Relaxed structures: amorphous Ti80Si20 oxide

A learned potential made each cell by melting and quenching, and DFT then relaxed it at 0 K.

A cell of the glass, with its volume free (O68Si7Ti27), relaxed in r2SCAN+rVV10:
102
Lattice="10.7684 0 0 0 10.7684 0 0 0 10.7684" pbc="T T T"
O 10.604 2.517 0.43
O 2.335 9.915 0.724
O 10.226 10.699 0.704
Ti 0.798 9.118 0.815
O 3.682 2.814 0.916
O 0.381 5.114 0.947
Ti 2.925 0.884 1.028
O 7.237 6.843 1.135
O 7.548 10.519 1.148
O 6.366 4.006 1.159
O 9.364 8.388 1.221
Ti 5.427 2.444 1.47
O 1.573 7.463 1.569
O 4.569 0.543 1.795
Si 1.171 5.953 2.001
Ti 8.997 9.986 2.117
Ti 6.979 5.308 2.173
O 1.626 1.234 2.346
O 8.803 5.033 2.262
O 5.535 8.746 2.268
O 2.444 5.186 2.619
O 0.472 9.463 2.729
O 5.147 6.099 2.8
O 6.575 1.592 2.881
Ti 5.854 10.454 2.878
O 0.141 6.356 3.225
O 9.685 0.544 3.339
O 4.721 3.251 3.306
Si 4.967 7.657 3.306
O 3.373 8.034 3.457
O 7.695 9.6 3.477
Si 9.478 5.601 3.602
Ti 0.87 0.439 3.738
Ti 3.869 4.768 3.651
Ti 1.591 8.128 3.668
O 6.942 4.437 3.962
O 8.501 6.754 4.21
Ti 6.52 2.792 4.345
O 4.901 10.398 4.383
O 9.847 4.39 4.611
O 5.866 7.787 4.732
O 2.618 1.167 4.788
O 1.664 9.677 4.755
Ti 8.028 8.372 4.911
O 9.761 9.017 4.949
Ti 9.006 0.486 5.142
O 2.771 4.024 5.145
O 3.963 6.083 5.067
O 8.009 1.968 5.201
O 1.423 7.184 5.258
O 0.021 1.136 5.372
Ti 3.493 10.303 5.614
O 5.356 2.703 5.85
O 7.531 10.151 5.864
Ti 3.17 2.343 6.025
Ti 2.153 5.66 6.009
Ti 4.807 7.214 6.247
O 3.672 8.616 6.275
Ti 9.911 4.106 6.392
Ti 0.252 9.13 6.392
O 4.141 0.736 6.803
O 0.697 4.881 6.787
O 7.998 7.87 6.845
O 9.733 10.401 7.036
O 1.747 2.295 7.072
O 8.677 5.174 7.069
O 5.998 6.063 7.146
O 1.517 10.27 7.11
Ti 0.47 0.993 7.398
O 3.183 6.114 7.436
Ti 5.645 2.034 7.548
O 9.629 2.491 7.476
O 10.762 7.716 7.476
Ti 7.425 9.66 7.624
O 5.728 8.761 7.743
Ti 7.563 6.411 7.865
O 6.608 0.47 8.228
O 4.248 2.914 8.221
O 7.085 3.027 8.176
Si 8.566 2.774 8.728
Si 10.706 7.311 9.035
O 0.308 0.862 9.184
Ti 2.899 6.221 9.265
Si 5.377 8.315 9.297
O 1.56 3.55 9.408
O 0.98 6.108 9.366
O 9.162 6.862 9.432
O 8.055 9.432 9.428
O 9.205 4.051 9.493
O 6.597 7.199 9.481
O 3.9 7.722 9.497
O 8.635 1.47 9.793
Ti 3.24 3.015 9.798
O 0.415 8.571 9.897
O 2.864 1.243 10.018
O 3.709 4.949 10.067
Ti 6.829 0.155 10.209
Ti 0.101 4.076 10.297
O 5.551 9.611 10.255
Si 10.157 1.164 10.453
O 5.973 1.688 10.631
Ti 8.12 7.817 10.711

A cell of the glass, with its volume free (O68Si7Ti27), relaxed in r2SCAN+rVV10:
102
Lattice="10.5829 0 0 0 10.5829 0 0 0 10.5829" pbc="T T T"
O 6.267 0.534 0.006
O 5.282 3.274 0.097
Ti 2.011 1.399 0.349
O 3.556 0.103 0.437
O 1.855 8.624 0.474
O 8.059 2.601 0.612
O 3.272 4.711 0.727
Ti 9.532 1.562 1.095
O 6.615 9.059 1.231
Ti 1.436 5.647 1.255
O 0.616 0.329 1.382
Ti 8.949 7.163 1.407
Ti 5.142 10.369 1.412
O 0.227 7.138 1.463
O 5.921 6.4 1.665
O 9.334 9.095 1.728
Ti 0.635 9.15 1.778
O 8.892 5.365 1.854
O 2.915 6.689 1.875
O 2.64 2.113 1.958
Ti 4.454 5.473 2.115
O 4.499 8.861 2.406
O 9.767 2.862 2.543
O 8.842 0.6 2.644
O 5.22 1.005 2.719
O 0.85 4.869 2.734
Ti 6.038 7.834 2.881
O 8.008 7.614 3.08
O 1.954 9.551 3.145
O 4.832 3.941 3.159
Ti 9.705 4.631 3.261
Ti 3.072 7.907 3.395
Ti 3.532 2.415 3.525
Ti 8.607 9.483 3.546
O 4.435 6.541 3.68
O 6.724 9.683 3.693
O 7.362 2.412 3.851
Ti 9.4 1.813 4.109
O 10.289 8.764 4.064
O 7.568 5.033 4.178
O 1.651 7.06 4.152
Ti 6.435 0.865 4.325
O 0.5 1.05 4.276
Si 1.742 0.007 4.418
O 3.112 0.846 4.543
O 2.292 3.361 4.486
Ti 6.286 3.848 4.624
O 9.773 6.237 4.563
O 6.287 7.354 4.77
Si 0.272 7.435 4.858
O 8.435 0.391 5.033
O 5.101 2.197 4.954
O 10.049 3.351 5.021
O 3.763 8.478 5.017
Ti 7.933 6.681 5.175
Ti 4.617 7.072 5.714
O 8.357 8.506 5.804
O 1.492 9.808 5.802
Ti 1.151 3.015 5.907
O 4.909 4.969 5.886
O 6.223 0.341 6.197
O 7.238 3.315 6.176
O 0.466 7.444 6.466
Ti 4.634 1.45 6.702
O 3.257 2.759 6.738
O 2.984 6.484 6.709
Ti 7.969 10 6.737
O 7.708 6.036 6.825
O 1.391 4.417 7.007
Ti 3.462 4.561 7.012
O 5.312 7.921 7.138
O 0.846 1.548 7.191
Ti 1.834 10.531 7.446
O 3.615 0.189 7.465
Si 1.727 7.235 7.463
O 9.413 10.546 7.594
Si 7.032 2.977 7.681
O 5.559 2.316 8.05
O 2.181 8.667 8.087
O 9.897 3.307 8.163
Si 7.644 5.756 8.429
O 7.883 1.839 8.498
Ti 9.909 1.598 8.625
Si 5.824 8.11 8.638
O 7.025 9.275 8.596
O 7.089 4.241 8.695
O 3.987 4.676 8.732
O 1.299 6.368 8.732
Ti 0.156 4.903 8.811
O 9.164 5.803 8.96
O 6.528 6.716 9.096
O 1.671 0.126 9.362
O 4.609 8.522 9.632
O 2.822 2.585 9.81
Ti 2.906 9.295 9.836
Si 3.857 3.788 10.093
Ti 6.689 2.223 10.167
O 8.992 0.291 10.289
O 0.191 2.066 10.308
O 8.483 7.836 10.384
Ti 7.778 9.522 10.414
O 0.637 4.655 10.51

A cell of the glass, with its volume free (O68Si7Ti27), relaxed in r2SCAN+rVV10:
102
Lattice="10.4928 0 0 0 10.4928 0 0 0 10.4928" pbc="T T T"
O 7.344 1.058 0.031
O 7.496 3.676 0.07
O 2.853 7.136 0.075
O 9.927 9.556 0.129
O 9.8 6.929 0.254
O 4.593 0.37 0.351
O 6.742 6.296 0.432
O 4.232 4.437 0.73
Si 2.972 3.439 0.935
Si 7.581 2.335 1.034
Si 9.788 8.259 1.153
Ti 3.205 0.446 1.314
O 0.975 0.929 1.258
O 1.725 4.338 1.515
Si 3.244 7.457 1.578
O 6.16 9.098 1.608
O 3.385 2.23 1.941
O 9.01 2.332 1.861
O 8.594 5.207 1.87
O 3.112 9.063 1.945
O 6.288 2.455 1.987
Ti 6.712 6.999 2.166
O 4.726 7.206 2.196
O 8.508 8.067 2.233
O 0.479 8.618 2.2
O 2.114 6.79 2.571
Ti 10.469 1.139 2.837
Si 1.739 5.23 2.872
O 4.562 0.261 2.972
Ti 9.378 4.027 2.965
Ti 4.885 9.025 3.247
O 9.127 0.042 3.44
O 6.437 5.756 3.377
Ti 5.371 1.962 3.482
O 0.31 5.143 3.6
O 1.461 0.117 3.679
O 3.049 4.711 3.656
Ti 1.503 8.758 3.729
O 0.278 2.627 3.761
O 6.6 8.37 3.908
Ti 8.686 8.943 4.051
O 3.354 8.417 4.235
O 8.354 3.78 4.335
O 6.711 1.419 4.443
O 5.377 3.628 4.477
O 3.494 1.878 4.555
O 10.339 8.364 4.709
Ti 3.472 3.645 5.022
Ti 5.917 5.387 5.15
Ti 2.264 0.725 5.523
O 7.455 6.694 5.533
O 5.097 7.077 5.587
Ti 0.048 3.365 5.689
Si 6.469 8.159 5.689
O 5.225 9.478 5.674
O 9.056 1.913 5.786
Ti 7.372 2.668 5.801
O 7.863 9.206 5.76
O 1.823 3.956 5.89
O 1.944 9.378 5.879
O 1.862 6.899 6.023
O 0.791 1.399 6.073
Ti 3.52 8.123 6.235
O 4.176 4.82 6.301
O 9.781 4.935 6.269
O 6.963 4.488 6.406
O 6.036 1.763 6.825
Ti 0.477 8.246 6.762
Ti 8.376 5.774 6.943
O 3.333 1.148 6.973
Ti 4.883 0.261 7.095
Ti 2.592 5.496 7.085
O 10.105 9.835 7.242
O 9.353 7.461 7.258
O 6.608 8.05 7.43
Ti 9.723 1.249 7.484
O 0.084 3.009 7.588
O 3.734 9.278 7.692
O 8.11 2.75 7.833
O 3.534 6.943 7.798
Ti 8.294 9.048 7.809
O 8.157 0.358 8.061
O 1.301 8.098 8.375
O 1.78 4.816 8.513
O 5.745 0.147 8.675
Ti 6.802 1.837 8.653
O 5.392 5.624 8.845
O 8.032 5.82 8.765
Ti 2.916 8.32 9.139
O 5.419 2.91 9.221
Ti 0.9 3.36 9.199
Ti 6.264 7.173 9.163
O 0.186 1.234 9.252
O 7.585 8.699 9.569
O 5.03 8.343 9.792
O 2.391 2.707 10.103
Ti 5.688 4.409 10.136
O 2.147 9.968 10.121
O 10.102 4.17 10.157
Si 0.651 0.121 10.342
Ti 6.172 9.823 10.446
Ti 8.812 5.379 10.488
